Relaxed structures from a DFT study of an O vacancy near the interface of orthorhombic Hf0.5Zr0.5O2(100) on amorphous SiO2

They can include metastable forms and reference structures, such as a clean host or a free molecule. Learned potentials proposed many of the starting structures, and made any amorphous part.

A periodic cell (Hf25O173Si37Zr25), relaxed in r2SCAN:
260
Lattice="11.3069 0 0 0.0483 11.343 0 0 0 25.8547" pbc="T T T"
O 11.164 10.28 0.012
O 2.866 6.006 0.132
O 6.719 1.072 0.161
O 4.931 7.661 0.212
O 7.254 8.849 0.242
O 9.297 1.886 0.268
O 0.336 6.783 0.29
O 2.418 10.918 0.338
O 4.865 4.118 0.392
Zr 2.41 1.841 0.934
Zr 9.104 4.128 0.929
Hf 1.085 4.973 0.919
Hf 3.54 9.312 1.044
Zr 11.288 8.613 1.165
Zr 4.636 5.848 1.276
Zr 6.827 10.697 1.272
Hf 10.458 0.619 1.423
Hf 5.902 2.784 1.353
Hf 8.226 7.404 1.381
O 8.793 10.749 1.73
O 4.243 1.597 1.757
O 10.91 3.694 1.806
O 6.59 6.202 1.837
O 1.853 8.446 1.861
O 0.933 1.099 2.442
O 7.686 3.328 2.417
O 2.023 3.422 2.42
O 5.311 10.093 2.397
O 9.909 7.936 2.538
O 8.893 5.619 2.567
O 4.153 7.929 2.647
O 6.475 1.033 2.743
O 3.207 5.595 2.651
O 11.037 10.242 2.671
O 0.699 6.131 2.917
O 7.481 8.686 2.948
O 5.287 4.035 2.996
O 3.001 10.734 3
O 9.784 1.629 3.097
Zr 4.588 0.517 3.61
Zr 0.26 2.867 3.604
Zr 7.059 5.127 3.64
Zr 2.418 7.338 3.608
Zr 9.269 9.707 3.711
Hf 7.947 1.827 4.014
Hf 3.428 4.093 4.012
Hf 10.307 6.311 4.001
Hf 5.646 8.602 3.951
Hf 1.253 10.897 3.971
O 3.491 2.002 4.44
O 10.33 4.252 4.5
O 5.82 6.542 4.453
O 1.245 8.809 4.486
O 8.094 11.114 4.513
O 0.508 1.298 5.019
O 9.574 8.104 5.042
O 5.065 10.353 5.02
O 7.296 3.573 5.055
O 2.755 5.829 5.118
O 1.678 3.573 5.225
O 8.471 5.845 5.211
O 6.187 1.312 5.336
O 3.945 8.098 5.257
O 10.716 10.399 5.265
O 4.684 4.266 5.71
O 0.189 6.535 5.706
O 6.966 8.825 5.66
O 2.481 11.098 5.701
O 9.168 2.032 5.753
Zr 2.31 1.82 6.282
Zr 9.111 4.101 6.297
Zr 4.576 6.362 6.28
Zr 0.079 8.646 6.266
Zr 6.857 10.905 6.285
Hf 10.37 0.651 6.607
Hf 8.126 7.444 6.585
Hf 3.655 9.698 6.608
Hf 5.864 2.897 6.663
Hf 1.371 5.153 6.658
O 6.433 6.248 7.102
O 1.931 8.579 7.126
O 4.143 1.755 7.175
O 10.956 3.994 7.159
O 8.685 10.854 7.166
O 0.83 1.149 7.592
O 9.894 7.975 7.634
O 7.63 3.456 7.724
O 3.152 5.678 7.699
O 5.407 10.257 7.652
O 8.785 5.712 7.842
O 11.042 10.238 7.829
O 2.001 3.414 7.942
O 4.283 8.004 7.865
O 6.537 1.183 7.987
O 0.758 6.29 8.341
O 7.515 8.588 8.319
O 9.772 1.774 8.426
O 5.242 3.971 8.427
O 3.068 10.839 8.374
Zr 6.943 5.248 8.919
Zr 2.514 7.459 8.888
Zr 9.219 9.766 8.889
Zr 4.753 0.671 8.966
Zr 0.184 2.909 8.957
Hf 1.224 10.846 9.147
Hf 10.215 6.45 9.179
Hf 5.702 8.737 9.292
Hf 7.938 1.961 9.363
Hf 3.428 4.069 9.364
O 5.697 6.639 9.687
O 1.211 8.791 9.654
O 10.312 4.385 9.821
O 3.537 1.996 9.996
O 8.295 11.31 9.978
O 0.653 1.237 10.106
O 9.612 8.184 10.228
O 5.176 10.502 10.25
O 2.731 5.858 10.271
O 7.308 3.741 10.43
O 8.413 6.011 10.403
O 10.718 10.413 10.369
O 6.199 1.495 10.65
O 1.606 3.577 10.639
O 3.899 8.246 10.564
O 7.03 8.988 10.934
O 11.314 6.577 11.025
O 4.667 4.33 11.066
O 2.264 10.852 11.147
O 9.173 2.243 11.155
Zr 2.192 1.571 11.527
Zr 9.055 4.321 11.509
Zr 4.455 6.446 11.467
Zr 0.141 8.7 11.454
Hf 9.997 0.443 11.676
Zr 6.744 10.996 11.695
Hf 8.234 7.597 11.83
Hf 1.238 5.301 11.869
Hf 5.927 3.093 12.136
O 6.387 6.422 12.169
O 1.832 8.253 12.312
Hf 3.34 9.539 12.382
O 10.878 4.022 12.527
O 0.282 1.511 12.604
O 8.472 11.146 12.609
O 3.009 5.85 12.861
O 9.874 8.239 12.87
O 3.469 0.999 13
O 8.797 5.859 13.004
O 10.982 10.371 12.959
O 5.177 10.419 13.117
O 6.09 1.307 13.157
O 4.619 7.788 13.215
O 1.911 3.301 13.28
O 7.472 3.862 13.272
Si 0.296 2.896 13.415
O 7.295 8.348 13.523
O 4.548 3.453 13.596
Si 6.118 7.292 13.586
Si 4.805 0.537 13.81
O 0.798 5.873 13.798
Si 10.324 9.317 14.019
Si 7.846 5.217 14.178
O 2.687 9.877 14.255
Si 3.174 3.537 14.4
Si 2.273 6.152 14.354
O 6.514 6.084 14.636
O 0.29 8.698 14.782
O 11.066 2.685 14.872
O 2.897 4.911 15.196
O 2.515 7.46 15.25
Si 1.829 8.937 15.241
O 9.229 9.606 15.176
O 4.774 0.69 15.438
O 2.884 2.379 15.498
O 8.736 5.084 15.521
O 0.228 0.207 15.92
Si 11.058 1.726 16.173
Si 4.116 1.85 16.396
O 9.496 1.623 16.563
O 5.1 3.147 16.585
O 9.696 7.399 16.588
Si 9.428 9.022 16.711
Si 9.496 5.8 16.779
O 1.598 9.513 16.767
O 10.863 4.971 17.066
Si 0.23 10.367 17.09
O 0.581 2.561 17.289
O 7.524 3.004 17.452
O 7.997 9.203 17.549
Si 6.068 3.555 17.818
O 3.655 1.418 17.899
Si 8.77 2.118 17.909
Si 11.153 3.752 18.111
O 6.153 5.135 18.193
O 8.701 5.552 18.152
O 0.348 11.296 18.441
O 8.316 0.799 18.707
O 9.814 3.05 18.736
Si 7.151 8.904 18.936
Si 7.399 5.789 19.044
O 5.559 2.726 19.107
O 5.515 9.019 19.148
O 0.754 4.263 19.323
O 7.38 7.364 19.321
Si 4.236 1.841 19.373
O 1.304 6.854 19.638
O 0.643 9.339 19.933
O 7.735 9.942 20.029
Si 0.229 10.881 20.002
Si 8.462 0.006 20.102
O 4.67 0.504 20.14
O 3.297 2.659 20.429
Si 1.187 5.402 20.351
O 3.131 8.668 20.375
O 7.512 5.044 20.47
Si 1.591 8.193 20.508
O 10.024 11.027 20.488
Si 4.735 8.763 20.573
O 2.647 5.109 20.947
O 1.054 0.404 21.039
O 7.901 0.981 21.225
O 5.092 4.391 21.21
O 5.244 7.421 21.331
Si 3.587 3.918 21.447
O 0.182 5.513 21.624
Si 4.675 0.124 21.719
Si 6.589 4.63 21.73
O 5.089 9.906 21.673
O 1.057 7.94 22.026
O 7.173 3.27 22.35
O 3.249 0.339 22.386
Si 1.683 0.632 22.509
Si 7.187 1.672 22.458
O 5.707 1.038 22.565
Si 0.449 6.625 22.786
O 6.513 5.783 22.867
Si 5.476 7.031 22.889
O 3.395 3.676 23.042
O 1.413 2.127 23.083
O 4.087 6.695 23.629
O 1.163 10.937 23.633
O 10.402 6.777 23.651
O 6.169 8.24 23.739
O 8.066 1.367 23.787
O 1.613 6.225 23.818
Si 2.5 2.838 24.106
Si 2.82 6.951 24.64
O 3.288 1.715 24.941
O 2.648 8.479 25.141
Si 10.187 6.449 25.243
Si 5.87 8.691 25.244
Si 1.11 11.111 25.227
Si 7.915 1.902 25.281
O 1.857 3.58 25.454
O 10.678 4.799 25.495
O 7.427 3.408 25.627
O 5.197 10.116 25.625
O 0.574 1.237 25.761
O 8.636 5.905 25.796
O 9.678 7.993 25.834

A periodic cell (Hf25O173Si37Zr25, charge +1, net moment 1 μB), relaxed in r2SCAN:
260
Lattice="11.3069 0 0 0.0483 11.343 0 0 0 25.8547" pbc="T T T"
O 6.716 1.049 0.13
O 9.685 7.991 0.064
O 11.224 10.238 0.095
O 9.299 1.813 0.191
O 2.858 5.998 0.167
O 4.947 7.614 0.245
O 0.339 6.774 0.322
O 7.268 8.807 0.258
O 4.88 4.097 0.381
O 2.492 10.936 0.435
Zr 2.433 1.851 0.95
Zr 9.101 4.104 0.918
Hf 1.079 4.959 0.92
Hf 3.596 9.31 1.108
Hf 5.925 2.761 1.34
Zr 4.65 5.807 1.3
Zr 11.309 8.578 1.252
Zr 6.85 10.68 1.252
Hf 10.461 0.605 1.434
Hf 8.233 7.394 1.441
O 8.807 10.727 1.74
O 4.262 1.591 1.761
O 10.908 3.674 1.798
O 6.592 6.192 1.869
O 1.892 8.445 1.894
O 7.698 3.32 2.395
O 2.031 3.437 2.408
O 5.339 10.09 2.394
O 0.955 1.098 2.462
O 8.904 5.608 2.596
O 9.915 7.926 2.608
O 6.503 1.025 2.724
O 3.229 5.602 2.686
O 4.18 7.935 2.706
O 11.046 10.246 2.717
O 0.711 6.145 2.94
O 5.299 4.032 2.985
O 7.495 8.677 2.988
O 9.796 1.629 3.09
O 3.038 10.722 3.054
Zr 4.623 0.521 3.624
Zr 0.277 2.864 3.607
Zr 2.436 7.337 3.642
Zr 7.07 5.126 3.656
Zr 9.285 9.707 3.754
Hf 7.962 1.825 4.009
Hf 3.447 4.094 4.026
Hf 10.322 6.308 4.038
Hf 5.674 8.602 3.994
Hf 1.279 10.903 3.997
O 3.504 2.005 4.435
O 10.347 4.247 4.508
O 5.855 6.545 4.495
O 1.272 8.811 4.519
O 8.109 11.121 4.527
O 0.527 1.307 5.037
O 7.318 3.569 5.047
O 5.09 10.356 5.039
O 2.779 5.835 5.15
O 9.596 8.111 5.093
O 1.697 3.583 5.226
O 6.197 1.321 5.312
O 8.49 5.847 5.254
O 3.987 8.096 5.329
O 10.742 10.402 5.297
O 4.711 4.282 5.71
O 0.209 6.542 5.738
O 6.998 8.836 5.706
O 2.495 11.1 5.737
O 9.189 2.031 5.75
Zr 2.339 1.831 6.293
Zr 9.138 4.094 6.309
Zr 4.599 6.359 6.315
Zr 0.109 8.658 6.296
Zr 6.874 10.923 6.301
Hf 10.399 0.664 6.622
Hf 8.16 7.454 6.621
Hf 5.886 2.9 6.653
Hf 1.404 5.161 6.672
Hf 3.674 9.709 6.651
O 4.18 1.755 7.146
O 10.981 4.019 7.167
O 6.443 6.301 7.161
O 1.958 8.566 7.163
O 8.714 10.853 7.177
O 0.862 1.178 7.622
O 7.642 3.472 7.708
O 3.174 5.709 7.741
O 9.928 7.984 7.676
O 5.437 10.258 7.668
O 2.047 3.446 7.929
O 8.796 5.726 7.886
O 11.074 10.257 7.864
O 6.56 1.2 7.953
O 4.307 8.033 7.988
O 9.791 1.795 8.404
O 5.26 4.027 8.419
O 0.794 6.288 8.388
O 7.557 8.6 8.401
O 3.083 10.851 8.393
Zr 6.941 5.259 8.932
Zr 2.522 7.474 8.938
Zr 9.256 9.793 8.906
Zr 4.762 0.685 8.96
Zr 0.236 2.93 8.958
Hf 10.254 6.455 9.191
Hf 1.245 10.896 9.193
Hf 7.971 1.96 9.313
Hf 5.754 8.745 9.349
Hf 3.449 4.113 9.394
O 1.229 8.806 9.709
O 10.322 4.397 9.816
O 5.799 6.688 9.832
O 3.564 2.05 9.885
O 8.253 11.302 9.931
O 0.613 1.288 10.155
O 9.655 8.196 10.271
O 5.238 10.505 10.268
O 7.348 3.726 10.382
O 2.801 5.932 10.352
O 10.725 10.431 10.428
O 8.452 6.018 10.454
O 6.201 1.51 10.603
O 1.594 3.673 10.583
O 3.997 8.296 10.741
O 9.22 2.222 11.125
O 4.776 4.459 11.083
O 11.316 6.612 11.083
O 7.153 9.005 11.125
O 2.247 10.862 11.089
Zr 9.091 4.268 11.479
Zr 0.179 8.733 11.517
Zr 2.233 1.673 11.551
Zr 4.544 6.523 11.608
Zr 6.85 11.033 11.649
Hf 10.123 0.495 11.741
Hf 8.387 7.551 11.809
Hf 1.281 5.346 11.886
Hf 5.88 3.041 12.028
Hf 3.343 9.698 12.308
O 6.533 6.801 12.381
O 1.861 8.339 12.384
O 10.891 4.062 12.55
O 8.555 11.194 12.612
O 0.314 1.549 12.737
O 3.519 0.789 12.915
O 3.016 5.897 12.896
O 8.786 5.817 13.038
O 6.114 1.264 13.128
O 7.487 3.748 13.125
O 9.89 8.255 13.065
O 5.3 10.298 13.084
O 11.046 10.374 13.056
O 1.93 3.428 13.236
Si 0.333 2.974 13.457
O 4.579 3.462 13.585
O 4.608 7.622 13.553
Si 4.87 0.414 13.72
O 0.818 5.971 13.83
Si 6.094 7.206 13.929
Si 7.844 5.015 14.108
Si 10.416 9.374 14.183
O 2.763 9.967 14.225
Si 3.197 3.656 14.335
Si 2.29 6.264 14.392
O 7.085 8.303 14.595
O 6.51 5.794 14.671
O 11.157 2.831 14.952
O 2.929 4.987 15.209
O 0.36 9.028 15.155
O 9.18 9.664 15.22
O 2.818 2.388 15.315
O 2.473 7.559 15.345
Si 1.981 9.114 15.319
O 4.748 0.583 15.354
O 8.747 4.707 15.414
Si 8.135 8.573 15.825
Si 4.026 1.774 16.148
O 0.899 0.646 16.21
O 9.019 7.24 16.152
Si 11.226 1.937 16.283
O 4.921 3.057 16.489
O 9.691 1.522 16.619
Si 9.228 5.698 16.613
O 2.309 9.893 16.789
O 10.691 5.196 17.116
O 7.276 9.054 17.13
O 7.402 2.916 17.174
Si 1.867 0.003 17.327
O 0.562 2.869 17.426
O 3.323 1.115 17.606
Si 5.954 3.379 17.687
Si 8.687 2.125 17.752
O 8.392 5.463 17.952
Si 10.946 3.973 18.17
O 5.919 4.912 18.193
O 8.008 0.942 18.6
O 9.597 3.159 18.611
Si 6.882 8.846 18.712
O 1.278 0.21 18.79
O 5.373 2.364 18.823
Si 7.16 5.715 18.922
O 7.104 7.302 19.076
Si 4.006 1.646 19.236
O 5.331 9.037 19.196
O 0.43 4.394 19.469
O 7.81 9.857 19.584
O 10.111 11.217 19.64
O 1.254 6.883 19.713
O 0.571 9.364 19.84
Si 8.513 11.301 19.792
Si 0.344 10.938 19.942
O 4.346 0.287 19.98
O 3.132 2.575 20.22
O 7.38 5.079 20.374
Si 1.118 5.445 20.437
Si 1.473 8.247 20.548
O 3.027 8.695 20.495
Si 4.635 8.722 20.648
O 2.618 5.019 20.824
O 5.054 4.101 21.072
O 8.075 0.636 21.201
O 0.703 0.273 21.325
Si 3.505 3.788 21.32
O 5.18 7.376 21.363
Si 4.562 0.086 21.608
Si 6.528 4.48 21.61
O 5.035 9.89 21.707
O 0.209 5.557 21.76
O 7.294 3.127 22.032
O 0.877 8.062 22.045
O 5.7 1.057 22.203
O 3.162 0.407 22.283
Si 7.252 1.532 22.263
Si 1.598 0.572 22.625
O 6.375 5.58 22.791
O 3.294 3.563 22.909
Si 0.399 6.73 22.864
Si 5.448 6.914 22.909
O 1.308 2.064 23.169
O 7.961 1.319 23.705
O 4.07 6.634 23.677
O 10.346 6.833 23.712
O 6.207 8.081 23.765
O 1.285 10.826 23.759
O 1.598 6.364 23.85
Si 2.455 2.807 24.095
Si 2.833 6.978 24.705
O 3.289 1.716 24.925
Si 7.905 1.863 25.214
O 2.704 8.507 25.194
Si 10.172 6.459 25.296
Si 5.893 8.617 25.254
Si 1.179 11.061 25.335
O 1.852 3.59 25.43
O 10.672 4.806 25.496
O 7.449 3.377 25.582
O 5.229 10.058 25.602
O 0.611 1.199 25.795
O 8.626 5.902 25.831

A periodic cell (Hf25O173Si37Zr25, charge +1, net moment 1 μB), relaxed in r2SCAN:
260
Lattice="11.3069 0 0 0.0483 11.343 0 0 0 25.8547" pbc="T T T"
O 9.691 7.996 0.011
O 11.218 10.268 0.032
O 6.748 1.079 0.121
O 2.865 6.01 0.126
O 4.956 7.661 0.235
O 9.315 1.889 0.265
O 0.355 6.789 0.29
O 7.273 8.841 0.252
O 4.872 4.11 0.393
O 2.475 10.934 0.38
Zr 2.437 1.853 0.931
Zr 9.12 4.128 0.94
Hf 1.097 4.983 0.926
Hf 3.579 9.307 1.049
Zr 11.308 8.605 1.186
Zr 6.847 10.709 1.241
Hf 5.931 2.782 1.342
Zr 4.646 5.841 1.266
Hf 10.479 0.615 1.418
Hf 8.238 7.406 1.402
O 8.812 10.738 1.729
O 4.27 1.596 1.756
O 10.927 3.704 1.823
O 6.595 6.198 1.852
O 1.882 8.452 1.871
O 0.953 1.103 2.449
O 7.702 3.333 2.42
O 2.044 3.426 2.436
O 5.344 10.098 2.389
O 8.904 5.623 2.592
O 9.925 7.937 2.561
O 6.509 1.035 2.724
O 3.223 5.602 2.652
O 4.176 7.939 2.676
O 11.057 10.245 2.686
O 0.714 6.151 2.932
O 5.302 4.03 3
O 7.502 8.671 2.982
O 3.033 10.739 3.035
O 9.803 1.63 3.096
Zr 4.62 0.523 3.604
Zr 0.28 2.866 3.603
Zr 7.066 5.13 3.643
Zr 2.434 7.343 3.61
Zr 9.285 9.71 3.715
Hf 7.969 1.83 4.005
Hf 3.446 4.094 4.007
Hf 10.321 6.317 4.013
Hf 5.668 8.607 3.963
Hf 1.278 10.902 3.974
O 3.516 2.003 4.452
O 10.351 4.258 4.513
O 5.839 6.547 4.482
O 1.273 8.811 4.508
O 8.111 11.118 4.523
O 0.532 1.298 5.024
O 5.088 10.356 5.027
O 7.318 3.573 5.053
O 2.777 5.834 5.127
O 9.594 8.108 5.062
O 1.7 3.576 5.24
O 8.482 5.851 5.237
O 6.196 1.318 5.325
O 3.972 8.104 5.303
O 10.735 10.398 5.275
O 4.706 4.277 5.718
O 0.21 6.539 5.729
O 6.986 8.831 5.695
O 2.497 11.098 5.729
O 9.193 2.035 5.753
Zr 2.333 1.819 6.282
Zr 9.133 4.099 6.292
Zr 4.591 6.363 6.287
Zr 0.103 8.651 6.269
Zr 6.871 10.911 6.284
Hf 10.396 0.653 6.598
Hf 5.88 2.898 6.648
Hf 8.148 7.447 6.596
Hf 3.675 9.705 6.629
Hf 1.399 5.156 6.659
O 6.434 6.282 7.146
O 4.162 1.76 7.197
O 10.984 4.007 7.169
O 1.948 8.591 7.167
O 8.701 10.86 7.183
O 0.847 1.16 7.591
O 9.913 7.975 7.646
O 7.636 3.457 7.704
O 3.171 5.697 7.727
O 5.422 10.266 7.66
O 11.062 10.24 7.838
O 8.792 5.709 7.859
O 4.302 8.023 7.95
O 6.557 1.178 7.97
O 2.044 3.423 7.964
O 9.803 1.776 8.418
O 5.247 3.992 8.433
O 0.788 6.286 8.371
O 7.538 8.599 8.383
O 3.088 10.859 8.41
Zr 0.22 2.909 8.944
Zr 6.931 5.245 8.913
Zr 2.521 7.473 8.923
Zr 9.248 9.778 8.885
Zr 4.772 0.683 8.962
Hf 10.246 6.435 9.162
Hf 1.238 10.834 9.161
Hf 7.97 1.949 9.317
Hf 5.73 8.736 9.331
Hf 3.442 4.119 9.391
O 1.206 8.779 9.704
O 10.337 4.377 9.816
O 5.78 6.675 9.813
O 8.316 11.301 10.003
O 0.716 1.25 10.095
O 3.623 2.04 10.101
O 9.624 8.169 10.222
O 5.228 10.505 10.245
O 2.76 5.902 10.316
O 7.332 3.712 10.368
O 8.43 5.981 10.403
O 10.727 10.409 10.4
O 6.222 1.489 10.594
O 1.639 3.591 10.645
O 3.946 8.286 10.688
O 9.19 2.213 11.129
O 4.754 4.453 11.073
O 11.271 6.575 11.072
O 7.096 9.008 11.089
O 2.219 10.844 11.141
Zr 2.19 1.566 11.54
Zr 9.065 4.259 11.477
Zr 0.127 8.692 11.503
Zr 4.477 6.522 11.575
Hf 9.965 0.413 11.707
Hf 8.296 7.519 11.733
Zr 6.757 11.016 11.68
Hf 1.224 5.288 11.869
Hf 5.865 3.025 12.019
O 1.811 8.268 12.342
O 6.449 6.837 12.359
Hf 3.286 9.63 12.446
O 10.862 3.994 12.502
O 0.255 1.475 12.597
O 8.45 11.163 12.667
O 2.979 5.827 12.864
O 3.421 0.738 12.995
O 8.699 5.801 12.995
O 9.728 8.252 12.959
O 10.951 10.327 13.015
O 6.031 1.253 13.093
O 7.419 3.746 13.123
O 5.231 10.313 13.147
O 1.859 3.233 13.291
Si 0.238 2.858 13.414
O 4.442 3.313 13.473
O 4.516 7.693 13.469
Si 4.811 0.443 13.805
O 0.772 5.814 13.801
Si 5.994 7.248 13.905
Si 7.75 5.038 14.098
Si 10.271 9.32 14.11
O 2.593 9.835 14.29
Si 3.141 3.47 14.382
Si 2.243 6.102 14.368
O 6.381 5.803 14.598
O 6.954 8.322 14.631
O 10.899 2.669 14.829
O 0.19 8.695 14.928
O 2.903 4.852 15.174
O 9.079 9.679 15.16
O 2.407 7.392 15.302
Si 1.762 8.882 15.292
O 4.801 0.648 15.422
O 8.638 4.779 15.412
O 2.852 2.298 15.463
Si 8.053 8.599 15.825
O 0.483 0.413 16.015
O 8.968 7.276 16.086
Si 11.018 1.812 16.202
Si 4.102 1.802 16.363
O 5.018 3.157 16.469
Si 9.227 5.748 16.589
O 9.493 1.542 16.653
O 1.784 9.537 16.788
O 10.706 5.182 16.956
O 7.243 9.097 17.143
Si 1.668 11.142 17.055
O 0.487 2.792 17.23
O 7.452 3.143 17.219
Si 5.992 3.639 17.67
Si 8.644 2.262 17.828
O 3.739 1.423 17.901
Si 11.016 3.973 18.027
O 6.006 5.226 18.027
O 8.531 5.63 18.021
O 1.109 0.178 18.554
O 9.676 3.242 18.613
O 7.934 1.145 18.733
Si 6.873 8.954 18.744
Si 7.231 5.871 18.915
O 5.554 2.862 19.016
O 0.608 4.46 19.245
O 7.192 7.445 19.179
O 5.314 9.115 19.206
Si 4.304 1.906 19.361
O 7.776 10.006 19.573
O 1.282 6.97 19.663
O 10.072 11.333 19.699
Si 8.431 0.092 19.844
Si 0.33 11.022 19.85
O 0.506 9.432 19.892
O 4.819 0.606 20.144
O 7.382 5.115 20.322
Si 1.142 5.503 20.326
O 3.279 2.668 20.371
Si 1.459 8.323 20.533
O 3.004 8.814 20.507
Si 4.614 8.828 20.661
O 2.604 5.11 20.858
O 0.821 0.394 21.186
O 5.044 4.355 21.216
O 8.042 0.697 21.285
Si 3.523 3.924 21.406
O 5.15 7.465 21.36
Si 6.573 4.595 21.618
O 0.172 5.58 21.625
Si 4.697 0.206 21.717
O 5.046 9.972 21.729
O 0.887 8.059 22.033
O 7.266 3.205 22.06
O 3.225 0.487 22.259
Si 7.287 1.62 22.36
Si 1.65 0.648 22.535
O 5.778 1.064 22.56
O 6.52 5.739 22.775
Si 0.405 6.696 22.786
Si 5.482 6.99 22.881
O 3.296 3.698 22.999
O 1.343 2.121 23.14
O 8.127 1.46 23.742
O 4.123 6.643 23.672
O 10.369 6.777 23.674
O 6.201 8.178 23.746
O 1.288 10.905 23.677
O 1.615 6.324 23.777
Si 2.461 2.851 24.102
Si 2.835 6.964 24.637
O 3.287 1.742 24.926
O 2.698 8.493 25.15
Si 5.898 8.669 25.238
Si 7.944 1.925 25.251
Si 10.189 6.454 25.263
Si 1.172 11.099 25.258
O 1.851 3.592 25.468
O 10.687 4.807 25.513
O 7.446 3.422 25.631
O 5.231 10.104 25.606
O 0.607 1.223 25.776
O 8.643 5.909 25.822
